Relaxed crystal structures

Bi2(IO3)3(IO4) (P212121), relaxed in r2SCAN:
{"group": "P2_12_12_1", "cell": {"a": 5.763, "b": 12.386, "c": 16.951}, "sites": [["Bi", "4a", 0.2116, 0.1535, 0.174], ["Bi", "4a", 0.2315, 0.5127, 0.2031], ["I", "4a", 0.0608, 0.1409, 0.9694], ["I", "4a", 0.1172, 0.5485, 0.9272], ["I", "4a", 0.184, 0.8286, 0.2368], ["I", "4a", 0.2376, 0.8334, 0.9099], ["O", "4a", 0.0259, 0.0695, 0.3968], ["O", "4a", 0.0384, 0.5076, 0.5588], ["O", "4a", 0.0407, 0.6324, 0.4262], ["O", "4a", 0.062, 0.1672, 0.5574], ["O", "4a", 0.0789, 0.5358, 0.8203], ["O", "4a", 0.0939, 0.9445, 0.551], ["O", "4a", 0.0869, 0.3307, 0.2027], ["O", "4a", 0.0901, 0.8465, 0.8145], ["O", "4a", 0.1012, 0.2897, 0.39], ["O", "4a", 0.091, 0.983, 0.2239], ["O", "4a", 0.1067, 0.1529, 0.8147], ["O", "4a", 0.132, 0.6671, 0.2633], ["O", "4a", 0.1923, 0.717, 0.5606]]}

Rb2W4O13 (P6), no spin, relaxed in r2SCAN:
{"group": "P6", "cell": {"a": 15.839, "c": 3.888}, "sites": [["Rb", "6d", 0.4963, 0.3133, 0.5], ["W", "6d", 0.4471, 0.086, 0.0175], ["W", "6d", 0.2638, 0.1759, 0.0257], ["O", "6d", 0.5592, 0.1947, -0.0148], ["O", "6d", 0.1849, 0.03, -0.0243], ["O", "6d", 0.3736, 0.1485, -0.0259], ["O", "6d", 0.3058, 0.9555, -0.0204], ["O", "3c", 0.5, 0, -0.0282], ["O", "6d", 0.4379, 0.0736, 0.4808], ["O", "6d", 0.2667, 0.1693, 0.4816]]}

K2W4O13 (P6), relaxed in r2SCAN:
{"group": "P6", "cell": {"a": 15.703, "c": 3.871}, "sites": [["K", "6d", 0.4932, 0.3139, 0.5], ["W", "6d", 0.4531, 0.0912, 0.013], ["W", "6d", 0.2662, 0.1796, 0.0202], ["O", "6d", 0.5688, 0.1973, 0.9823], ["O", "6d", 0.188, 0.0319, 0.9731], ["O", "6d", 0.38, 0.1552, 0.971], ["O", "6d", 0.3102, 0.9575, 0.9763], ["O", "3c", 0.5, 0, 0.9684], ["O", "6d", 0.443, 0.079, 0.4789], ["O", "6d", 0.2693, 0.172, 0.4792]]}

K2W4O13 (P6), relaxed in LDA:
{"group": "P6", "cell": {"a": 15.527, "c": 3.812}, "sites": [["K", "6d", 0.4923, 0.3142, 0.5], ["W", "6d", 0.4557, 0.0937, 0.008], ["W", "6d", 0.2674, 0.1814, 0.0177], ["O", "6d", 0.5743, 0.1993, 0.9846], ["O", "6d", 0.19, 0.0343, 0.9796], ["O", "6d", 0.3832, 0.1602, 0.9789], ["O", "6d", 0.314, 0.9617, 0.9807], ["O", "3c", 0.5, 0, 0.9774], ["O", "6d", 0.4454, 0.0821, 0.4865], ["O", "6d", 0.2707, 0.1738, 0.4881]]}

K2Mo4O13 (P6), relaxed in r2SCAN:
{"group": "P6", "cell": {"a": 15.595, "c": 3.969}, "sites": [["K", "6d", 0.4897, 0.3148, 0.5], ["Mo", "6d", 0.4571, 0.0944, 0.0215], ["Mo", "6d", 0.2671, 0.1818, 0.0275], ["O", "6d", 0.5725, 0.199, 0.9733], ["O", "6d", 0.1881, 0.0302, 0.962], ["O", "6d", 0.3808, 0.1529, 0.9556], ["O", "6d", 0.3097, 0.9548, 0.9679], ["O", "3c", 0.5, 0, 0.9489], ["O", "6d", 0.4477, 0.082, 0.462], ["O", "6d", 0.2707, 0.1731, 0.4632]]}

Rb2W4O13 (P6), relaxed in r2SCAN:
{"group": "P6", "cell": {"a": 15.834, "c": 3.89}, "sites": [["Rb", "6d", 0.4964, 0.3133, 0.5], ["W", "6d", 0.447, 0.086, 0.0177], ["W", "6d", 0.2638, 0.1759, 0.0259], ["O", "6d", 0.5592, 0.1947, -0.015], ["O", "6d", 0.1849, 0.03, -0.0246], ["O", "6d", 0.3735, 0.1485, -0.0262], ["O", "6d", 0.3058, 0.9556, -0.0207], ["O", "3c", 0.5, 0, -0.0285], ["O", "6d", 0.438, 0.0737, 0.4804], ["O", "6d", 0.2667, 0.1694, 0.4813]]}

Na2W4O13 (C2), relaxed in r2SCAN:
{"group": "C2", "cell": {"a": 16.456, "b": 3.83, "c": 8.347, "beta": 84.28}, "sites": [["Na", "4c", 0.2122, 0.5, 0.811], ["W", "4c", 0.0985, 0.0311, 0.5259], ["W", "4c", 0.0871, 0.031, 0.1325], ["O", "2a", 0, -0.0126, 0], ["O", "4c", 0.0008, -0.0064, 0.345], ["O", "4c", 0.1533, -0.0094, 0.3111], ["O", "4c", 0.1724, -0.0011, -0.0086], ["O", "4c", 0.1746, -0.0029, 0.6547], ["O", "4c", 0.0939, 0.5003, 0.51], ["O", "4c", 0.0778, 0.4983, 0.1446]]}

Li2W4O13 (C2), relaxed in r2SCAN:
{"group": "C2", "cell": {"a": 15.534, "b": 3.793, "c": 8.457, "beta": 77.95}, "sites": [["Li", "4c", 0.2708, 0.97, 0.7473], ["W", "4c", 0.1052, -0.0497, 0.5039], ["W", "4c", 0.0961, -0.0041, 0.1061], ["O", "2a", 0, -0.0351, 0], ["O", "4c", -0.0015, -0.0319, 0.3461], ["O", "4c", 0.167, -0.033, 0.2716], ["O", "4c", 0.1837, -0.0219, -0.0548], ["O", "4c", 0.1875, -0.0353, 0.6116], ["O", "4c", 0.1042, 0.4635, 0.473], ["O", "4c", 0.0856, 0.4745, 0.1313]]}

Rb2W4O13 (Cmm2), relaxed in r2SCAN:
{"group": "Cmm2", "cell": {"a": 12.824, "b": 22.09, "c": 3.917}, "sites": [["Rb", "2a", 0, 0, 0.56], ["Rb", "2b", 0, 0.5, 0.4906], ["Rb", "4e", 0, 0.3226, 0.5474], ["W", "4e", 0, 0.1659, 0.0375], ["W", "4c", 0.25, 0.25, 0.0407], ["W", "8f", 0.2559, 0.0815, 0.0372], ["O", "4d", 0.2044, 0, -0.0176], ["O", "8f", 0.3884, 0.0668, -0.0117], ["O", "8f", 0.1024, 0.1089, -0.018], ["O", "8f", 0.2818, 0.1672, -0.0186], ["O", "8f", 0.1054, 0.2315, -0.0148], ["O", "4e", 0, 0.1716, 0.4891], ["O", "4c", 0.25, 0.25, 0.4905], ["O", "8f", 0.2445, 0.082, 0.4906]]}

K2W4O13 (C2), relaxed in r2SCAN:
{"group": "C2", "cell": {"a": 17.928, "b": 3.869, "c": 8.508, "beta": 83.86}, "sites": [["K", "4c", 0.2172, 0.5, 0.8], ["W", "4c", 0.0899, 0.0392, 0.5197], ["W", "4c", 0.0782, 0.036, 0.1335], ["O", "2a", 0, -0.0139, 0], ["O", "4c", -0.0005, -0.0056, 0.3461], ["O", "4c", 0.1387, -0.0102, 0.3086], ["O", "4c", 0.158, 0.0008, -0.0018], ["O", "4c", 0.1634, -0.0011, 0.6357], ["O", "4c", 0.0856, 0.501, 0.506], ["O", "4c", 0.0697, 0.4967, 0.1456]]}

Rb2W4O13 (P2), relaxed in r2SCAN:
{"group": "P2", "cell": {"a": 8.533, "b": 3.859, "c": 9.038, "beta": 98.59}, "sites": [["Rb", "2e", 0.2282, 0, 0.4804], ["W", "2e", 0.1245, 0.531, 0.8431], ["W", "2e", 0.4887, 0.5339, 0.1791], ["O", "1a", 0, 0.4845, 0], ["O", "2e", 0.0182, 0.4989, 0.3142], ["O", "2e", 0.14, 0.995, 0.8596], ["O", "2e", 0.2947, 0.4888, 0.7226], ["O", "2e", 0.3465, 0.4927, 1.0021], ["O", "2e", 0.3829, 0.4968, 0.3277], ["O", "2e", 0.4947, 0.999, 0.8278]]}

Rb2W4O13 (P-3), no spin, relaxed in r2SCAN:
{"group": "P-3", "cell": {"a": 15.794, "c": 3.909}, "sites": [["Rb", "6g", 0.497, 0.3137, 0.4963], ["W", "6g", 0.4467, 0.0858, 0.952], ["W", "6g", 0.2634, 0.1754, 0.0604], ["O", "6g", 0.559, 0.1947, 0.9913], ["O", "6g", 0.1848, 0.0305, -0.0056], ["O", "6g", 0.3733, 0.1488, 0.002], ["O", "6g", 0.3058, 0.9558, 0.9936], ["O", "3e", 0.5, 0, 0], ["O", "6g", 0.4382, 0.0742, 0.4927], ["O", "6g", 0.2663, 0.1695, 0.5115]]}

Rb2W4O13 (P1), relaxed in r2SCAN:
{"group": "P1", "cell": {"a": 15.812, "b": 15.805, "c": 3.902, "alpha": 89.93, "beta": 89.98, "gamma": 120.18}, "sites": [["Rb", "1a", 0.497, 0.3137, 0.496], ["Rb", "1a", 0.6874, 0.1816, 0.4941], ["Rb", "1a", 0.8179, 0.5012, 0.496], ["Rb", "1a", 0.4986, 0.6877, 0.5126], ["Rb", "1a", 0.3103, 0.8007, 0.5133], ["Rb", "1a", 0.0032, 0.0014, 0.5126], ["W", "1a", 0.4487, 0.0862, 0.9523], ["W", "1a", 0.9133, 0.3597, 0.9465], ["W", "1a", 0.6398, 0.5502, 0.9544], ["W", "1a", 0.5575, 0.9175, 0.0529], ["W", "1a", 0.0866, 0.6337, 0.0538], ["W", "1a", 0.3626, 0.4454, 0.0548], ["W", "1a", 0.2621, 0.1716, 0.056], ["W", "1a", 0.8304, 0.0895, 0.059], ["W", "1a", 0.9123, 0.7351, 0.0603], ["W", "1a", 0.7352, 0.8225, 0.9452], ["W", "1a", 0.1781, 0.9066, 0.9438], ["W", "1a", 0.0927, 0.2709, 0.9394], ["O", "1a", 0.5606, 0.1958, 0.9897], ["O", "1a", 0.8025, 0.3593, 0.9888], ["O", "1a", 0.6412, 0.4403, 0.9916], ["O", "1a", 0.4459, 0.8072, 0.0139], ["O", "1a", 0.1963, 0.636, 0.0214], ["O", "1a", 0.3734, 0.5594, 0.0177], ["O", "1a", 0.1824, 0.0252, 0.9996], ["O", "1a", 0.9745, 0.1529, 1.0006], ["O", "1a", 0.8491, 0.8194, 1.0016], ["O", "1a", 0.8227, 0.9705, 0.0028], ["O", "1a", 0.0304, 0.8481, 0.0028], ["O", "1a", 0.1514, 0.1775, 0.0016], ["O", "1a", 0.3735, 0.1456, 0.0002], ["O", "1a", 0.8529, 0.2225, 0.0003], ["O", "1a", 0.7772, 0.6281, 0.0036], ["O", "1a", 0.6308, 0.8522, 1.003], ["O", "1a", 0.1483, 0.7737, 1.0004], ["O", "1a", 0.2265, 0.3701, 1.002], ["O", "1a", 0.3085, 0.9538, 0.9931], ["O", "1a", 0.0414, 0.3478, 0.9857], ["O", "1a", 0.6509, 0.6924, 0.9944], ["O", "1a", 0.699, 0.0432, 0.0082], ["O", "1a", 0.9562, 0.6504, 0.0131], ["O", "1a", 0.3494, 0.3009, 0.008], ["O", "1a", 0.5056, 0.0024, 0.0028], ["O", "1a", -0.0038, 0.4979, 0.0002], ["O", "1a", 0.5023, 0.4938, 0.0029], ["O", "1a", 0.4409, 0.0735, 0.4924], ["O", "1a", 0.9227, 0.3613, 0.4887], ["O", "1a", 0.6383, 0.5599, 0.494], ["O", "1a", 0.5668, 0.9277, 0.5121], ["O", "1a", 0.0736, 0.6347, 0.5129], ["O", "1a", 0.3671, 0.4346, 0.5126], ["O", "1a", 0.2639, 0.1637, 0.511], ["O", "1a", 0.8358, 0.0959, 0.5124], ["O", "1a", 0.9046, 0.7359, 0.5145], ["O", "1a", 0.7357, 0.8301, 0.4914], ["O", "1a", 0.1709, 0.901, 0.4902], ["O", "1a", 0.0984, 0.2651, 0.4882]]}

Rb2W4O13 (Pbcm), relaxed in r2SCAN:
{"group": "Pbcm", "cell": {"a": 3.927, "b": 38.287, "c": 7.346}, "sites": [["Rb", "4d", 0.4705, 0.3351, 0.75], ["Rb", "4d", 0.5396, 0.493, 0.25], ["W", "4c", 0.0179, 0.25, 0], ["W", "4d", 0.8814, 0.3346, 0.25], ["W", "8e", 0.0082, 0.4182, -0.006], ["O", "4d", -0.0348, 0.264, 0.75], ["O", "8e", -0.0523, 0.2966, 0.07], ["O", "8e", -0.0595, 0.3657, 0.0638], ["O", "4d", -0.0482, 0.4009, 0.75], ["O", "4d", -0.0468, 0.4251, 0.25], ["O", "8e", -0.0429, 0.4626, 0.9449], ["O", "4c", 0.4652, 0.25, 0], ["O", "4d", 0.4331, 0.332, 0.25], ["O", "8e", 0.4599, 0.4147, -0.0034]]}

Rb2W4O13 (P21/c), relaxed in r2SCAN:
{"group": "P2_1/c", "cell": {"a": 3.92, "b": 38.247, "c": 7.369, "beta": 89.89}, "sites": [["Rb", "4e", 0.4705, 0.3352, 0.7589], ["Rb", "4e", 0.5394, 0.493, 0.2505], ["W", "4e", 0.0168, 0.2489, 0.017], ["W", "4e", 0.882, 0.3344, 0.2481], ["W", "4e", 0.0076, 0.4183, 0.9939], ["W", "4e", 0.0073, 0.4179, 0.5056], ["O", "4e", 0.9669, 0.2647, 0.7539], ["O", "4e", 0.9472, 0.2964, 0.0688], ["O", "4e", 0.9472, 0.2964, 0.4277], ["O", "4e", 0.941, 0.3657, 0.0626], ["O", "4e", 0.9396, 0.3655, 0.4343], ["O", "4e", 0.9532, 0.4009, 0.7492], ["O", "4e", 0.9549, 0.425, 0.2488], ["O", "4e", 0.9569, 0.4627, 0.9441], ["O", "4e", 0.9568, 0.4625, 0.5534], ["O", "4e", 0.4656, 0.2496, 0.0051], ["O", "4e", 0.4327, 0.3319, 0.2476], ["O", "4e", 0.4605, 0.4146, 0.9953], ["O", "4e", 0.4601, 0.4144, 0.502]]}
